Relaxed surfaces of FeRe3 (I4/mmm)

Miller indices refer to the conventional cell with roughly a = 3.8 Å, c = 7.6 Å. A slab's termination, or an adsorbate's site, needn't be the most stable one. Unless it was free, the lattice is the bulk crystal's, which may come from another functional.

A (112) slab (10 Fe and 30 Re atoms), relaxed in r2SCAN:
40
Lattice="5.4289 0 0 0 9.3219 0 0 0 23.3465" pbc="T T F"
Fe 0 1.477 7.234
Fe 0 6.138 7.234
Re 2.714 1.456 7.331
Re 1.332 3.795 7.341
Re 4.097 3.795 7.341
Re 2.714 6.117 7.331
Re 1.332 8.456 7.341
Re 4.097 8.456 7.341
Re 1.38 2.25 9.416
Re 4.049 2.25 9.416
Re 0 4.611 9.447
Re 1.38 6.911 9.416
Re 4.049 6.911 9.416
Re 0 9.272 9.447
Fe 2.714 4.57 9.494
Fe 2.714 9.231 9.494
Re 1.372 0.668 11.673
Re 4.057 0.668 11.673
Fe 0 2.998 11.673
Re 2.714 2.998 11.673
Re 1.372 5.329 11.673
Re 4.057 5.329 11.673
Fe 0 7.659 11.673
Re 2.714 7.659 11.673
Re 0 1.386 13.899
Fe 2.714 1.427 13.853
Re 1.38 3.747 13.93
Re 4.049 3.747 13.93
Re 0 6.047 13.899
Fe 2.714 6.088 13.853
Re 1.38 8.408 13.93
Re 4.049 8.408 13.93
Re 1.332 2.202 16.006
Re 4.097 2.202 16.006
Re 2.714 4.541 16.016
Re 1.332 6.863 16.006
Re 4.097 6.863 16.006
Re 2.714 9.202 16.016
Fe 0 4.52 16.113
Fe 0 9.181 16.113

A (110) slab (8 Fe and 24 Re atoms), relaxed in r2SCAN with the first 16 atoms held:
32
Lattice="5.4289 0 0 0 7.5779 0 0 0 24.0207" pbc="T T F"
Re 1.357 1.894 9.974
Re 4.072 1.894 9.974
Re 1.357 5.683 9.974
Re 4.072 5.683 9.974
Re 0 0 11.332
Fe 2.714 0 11.332
Fe 0 3.789 11.332
Re 2.714 3.789 11.332
Re 1.357 1.894 12.689
Re 4.072 1.894 12.689
Re 1.357 5.683 12.689
Re 4.072 5.683 12.689
Fe 0 0 14.046
Re 2.714 0 14.046
Re 0 3.789 14.046
Fe 2.714 3.789 14.046
Re 1.357 1.894 7.454
Re 4.072 1.894 7.454
Re 1.357 5.683 7.454
Re 4.072 5.683 7.454
Fe 0 0 8.565
Re 2.714 0 8.557
Re 0 3.789 8.557
Fe 2.714 3.789 8.565
Re 1.357 1.894 15.433
Re 4.072 1.894 15.433
Re 1.357 5.683 15.433
Re 4.072 5.683 15.433
Re 0 0 16.56
Fe 2.714 0 16.623
Fe 0 3.789 16.623
Re 2.714 3.789 16.56

A (111) slab (16 Fe and 48 Re atoms, net moment 0.8 μB), relaxed in r2SCAN:
64
Lattice="5.4289 0 0 0 16.0989 0 0 0 24.7419" pbc="T T F"
Fe 2.714 15.077 7.411
Re 0 15.025 7.511
Re 1.356 4.758 8.029
Re 4.073 4.758 8.029
Re 1.374 12.896 8.021
Re 4.054 12.896 8.021
Fe 0 2.596 8.516
Fe 2.714 10.667 8.503
Re 2.714 2.622 8.612
Re 0 10.705 8.644
Re 1.36 0.398 9.145
Re 4.069 0.398 9.145
Re 1.385 8.501 9.257
Re 4.044 8.501 9.257
Fe 2.714 6.23 9.696
Re 0 6.277 9.664
Re 2.714 14.251 9.849
Fe 0 14.237 9.882
Re 1.36 3.991 10.393
Re 4.069 3.991 10.393
Re 1.346 12.008 10.451
Re 4.083 12.008 10.451
Re 0 1.757 11.066
Fe 2.714 1.762 11.143
Re 2.714 9.816 11.102
Fe 0 9.787 11.163
Re 1.355 7.52 11.641
Re 4.074 7.52 11.641
Re 1.359 15.624 11.69
Re 4.07 15.624 11.69
Fe 0 5.307 12.319
Re 2.714 5.284 12.341
Fe 2.714 13.349 12.423
Re 0 13.372 12.401
Re 1.355 3.032 13.052
Re 4.074 3.032 13.052
Re 1.36 11.136 13.1
Re 4.069 11.136 13.1
Fe 0 0.795 13.599
Re 0 8.84 13.639
Fe 2.714 8.869 13.579
Re 2.714 0.8 13.675
Re 1.368 6.648 14.291
Re 4.061 6.648 14.291
Re 1.354 14.665 14.349
Re 4.075 14.665 14.349
Re 0 4.405 14.893
Fe 2.714 4.419 14.86
Fe 0 12.426 15.045
Re 2.714 12.379 15.077
Re 1.33 10.155 15.485
Re 4.099 10.155 15.485
Re 1.355 2.159 15.596
Re 4.074 2.159 15.596
Re 2.714 7.951 16.098
Re 0 16.034 16.13
Fe 0 7.989 16.239
Fe 2.714 16.06 16.226
Re 1.34 5.76 16.721
Re 4.089 5.76 16.721
Re 1.358 13.898 16.713
Re 4.071 13.898 16.713
Re 2.714 3.631 17.231
Fe 0 3.579 17.331

A (102) slab (8 Fe and 24 Re atoms), relaxed in r2SCAN:
32
Lattice="3.8388 0 0 0 10.7876 0 0 0 23.9583" pbc="T T F"
Fe 0 2.664 7.366
Re 0 5.409 7.423
Re 0 0 7.478
Re 0 8.035 7.466
Re 1.919 4.088 8.426
Re 1.919 9.364 8.52
Re 1.919 1.318 8.563
Fe 1.919 6.725 8.668
Re 0 2.708 9.941
Re 0 5.368 9.933
Re 0 8.053 9.984
Fe 0 10.757 9.97
Fe 1.919 4.026 11.232
Re 1.919 1.352 11.267
Re 1.919 6.714 11.321
Re 1.919 9.428 11.319
Re 0 2.655 12.64
Re 0 5.369 12.637
Fe 0 8.057 12.726
Re 0 10.731 12.691
Fe 1.919 1.326 13.988
Re 1.919 4.03 13.974
Re 1.919 6.715 14.025
Re 1.919 9.375 14.018
Fe 0 5.358 15.29
Re 0 2.718 15.438
Re 0 10.764 15.395
Re 0 7.995 15.532
Re 1.919 1.295 16.481
Re 1.919 4.048 16.492
Re 1.919 6.675 16.535
Fe 1.919 9.42 16.593

A (112) slab (8 Fe and 24 Re atoms), relaxed in RPBE:
32
Lattice="5.4649 0 0 0 9.3856 0 0 0 21.1845" pbc="T T F"
Re 2.732 1.466 7.331
Re 2.732 6.159 7.331
Fe 0 1.475 7.359
Re 1.35 3.831 7.36
Re 4.115 3.831 7.36
Fe 0 6.168 7.359
Re 1.35 8.524 7.36
Re 4.115 8.524 7.36
Re 1.377 2.246 9.419
Re 4.088 2.246 9.419
Fe 2.732 4.584 9.432
Re 1.377 6.939 9.419
Re 4.088 6.939 9.419
Fe 2.732 9.277 9.432
Re 0 4.585 9.473
Re 0 9.278 9.473
Re 2.732 3.049 11.711
Re 2.732 7.742 11.711
Re 1.356 0.695 11.766
Re 4.109 0.695 11.766
Fe 0 3.05 11.753
Re 1.356 5.388 11.766
Re 4.109 5.388 11.766
Fe 0 7.743 11.753
Fe 2.732 1.466 13.825
Re 1.383 3.803 13.825
Re 4.082 3.803 13.825
Fe 2.732 6.159 13.825
Re 1.383 8.496 13.825
Re 4.082 8.496 13.825
Re 0 1.475 13.854
Re 0 6.168 13.854

A (112) slab with N added as an adsorbate (8 Fe, 1 N and 24 Re atoms, net moment 0.9 μB), relaxed in RPBE with the first 16 atoms held:
33
Lattice="5.4649 0 0 0 9.3856 0 0 0 21.1845" pbc="T T F"
Fe 0 1.475 6.109
Re 2.732 1.466 6.081
Re 1.35 3.831 6.11
Re 4.115 3.831 6.11
Fe 0 6.168 6.109
Re 2.732 6.159 6.081
Re 1.35 8.524 6.11
Re 4.115 8.524 6.11
Re 1.377 2.246 8.169
Re 4.088 2.246 8.169
Re 0 4.585 8.223
Fe 2.732 4.584 8.182
Re 1.377 6.939 8.169
Re 4.088 6.939 8.169
Re 0 9.278 8.223
Fe 2.732 9.277 8.182
Re 2.733 7.718 10.444
Re 1.376 0.68 10.495
Re 4.089 0.681 10.495
Fe 0 3.018 10.536
Re 2.732 3.048 10.467
Re 1.372 5.378 10.496
Re 4.093 5.378 10.496
Fe 0 7.714 10.483
Fe 2.732 1.407 12.56
Fe 2.732 6.144 12.57
Re 0 6.219 12.57
Re 1.397 8.461 12.568
Re 4.068 8.46 12.568
Re 0 1.345 12.663
Re 1.431 3.86 12.656
Re 4.034 3.86 12.656
N 0 2.988 13.719

A (112) slab with N added as an adsorbate (8 Fe, 1 N and 24 Re atoms, net moment 0.3 μB), relaxed in RPBE with the first 16 atoms held:
33
Lattice="5.4649 0 0 0 9.3856 0 0 0 21.1845" pbc="T T F"
Fe 0 1.475 6.109
Re 2.732 1.466 6.081
Re 1.35 3.831 6.11
Re 4.115 3.831 6.11
Fe 0 6.168 6.109
Re 2.732 6.159 6.081
Re 1.35 8.524 6.11
Re 4.115 8.524 6.11
Re 1.377 2.246 8.169
Re 4.088 2.246 8.169
Re 0 4.585 8.223
Fe 2.732 4.584 8.182
Re 1.377 6.939 8.169
Re 4.088 6.939 8.169
Re 0 9.278 8.223
Fe 2.732 9.277 8.182
Re 1.384 0.681 10.481
Re 4.138 0.675 10.537
Fe 0.016 3.036 10.482
Re 2.752 3.03 10.471
Re 1.378 5.372 10.507
Re 4.123 5.39 10.52
Fe 0.011 7.738 10.506
Re 2.726 7.727 10.457
Re 1.361 8.44 12.535
Fe 2.717 1.45 12.625
Re 1.435 3.812 12.579
Re 4.1 3.852 12.573
Fe 2.733 6.135 12.578
Re 0.033 6.15 12.607
Re 4.07 8.439 12.634
Re 0.031 1.506 12.65
N 4.065 0.699 13.684

A (112) slab with N added as an adsorbate (8 Fe, 1 N and 24 Re atoms, net moment 0.8 μB), relaxed in RPBE with the first 16 atoms held:
33
Lattice="5.4649 0 0 0 9.3856 0 0 0 21.1845" pbc="T T F"
Fe 0 1.475 6.109
Re 2.732 1.466 6.081
Re 1.35 3.831 6.11
Re 4.115 3.831 6.11
Fe 0 6.168 6.109
Re 2.732 6.159 6.081
Re 1.35 8.524 6.11
Re 4.115 8.524 6.11
Re 1.377 2.246 8.169
Re 4.088 2.246 8.169
Re 0 4.585 8.223
Fe 2.732 4.584 8.182
Re 1.377 6.939 8.169
Re 4.088 6.939 8.169
Re 0 9.278 8.223
Fe 2.732 9.277 8.182
Fe 0 3.042 10.436
Re 2.733 3.017 10.43
Re 1.357 0.657 10.546
Re 4.109 0.657 10.544
Re 1.366 5.361 10.487
Re 4.099 5.361 10.487
Fe 0 7.726 10.535
Re 2.733 7.728 10.464
Fe 2.734 1.489 12.558
Re 1.405 3.796 12.564
Re 4.061 3.796 12.564
Re 0 6.097 12.572
Fe 2.732 6.116 12.572
Re 0 1.523 12.664
Re 1.408 8.391 12.689
Re 4.056 8.393 12.688
N 0 9.366 13.782
